Computed properties of Rb2Au2Ti2PN3 (Fmm2)

This crystal was built from RbCuTiN2 (P-4m2; itself a randomly generated crystal) by replacing 25% of the N by P in an ordered pattern, then replacing Cu by Au.

Method
We optimised the atoms and lattice with plane-wave PBEsol in GPAW, keeping the symmetry. We then ran the hybrid r2SCAN0 (VASP) and SCAN (VASP) on the result.

Computing times, on virtual CPUs of a shared server
Method | k-points | One run
PBEsol (GPAW) | 6×6×6 | 5.7 min on 8 CPUs
SCAN (VASP) | 6×6×6 | not given
r2SCAN0 (VASP) | 3×3×3 | not given
One run is the wall time to compute the 10-atom cell from scratch, at fixed geometry with those k-points, plus any analysis of its bands, orbitals and charges, which differs between methods.

An atom moved by 1.5 Å as the cell relaxed, so its bonds may not be those that it was built with. The cell's proportions changed by 37% as it relaxed. A machine-learned potential finds that this structure, once disturbed, distorts and gains at least 89 meV per atom. The formation energy's elemental references include orthorhombic P.

Structure
data_Rb2Au2Ti2PN3
_symmetry_space_group_name_H-M 'Fmm2'
_symmetry_Int_Tables_number 42
_cell_length_a 6.517
_cell_length_b 8.795
_cell_length_c 16.528
_cell_angle_alpha 90
_cell_angle_beta 90
_cell_angle_gamma 90
loop_
_atom_site_label
_atom_site_fract_x
_atom_site_fract_y
_atom_site_fract_z
P1 0 0 0.1357
N1 0 0 0.4587
N2 0.25 0.25 0.4025
Ti1 0 0.2183 0.4566
Au1 0.2521 0 0.0438
Rb1 0.2566 0 0.2999

Properties
Property | Method and value
Band gap (eV) | PBEsol gives 0.86, r2SCAN0 gives 2.04, SCAN gives 0.97
Formation energy (eV/atom) | PBEsol gives −0.423
Volume per atom (Å³) | PBEsol gives 23.68
Harmonic-mean hole mass (m_e) | PBEsol gives 0.54

In PBEsol the valence edge is mainly P p and Ti d; the conduction edge is mainly Ti d. Local-orbital PW91 in the program SIESTA disagrees on the formation energy, giving −0.570 eV/atom. The machine-learned potential SevenNet-0+D3(BJ) has no result, as it relaxes the crystal to another structure.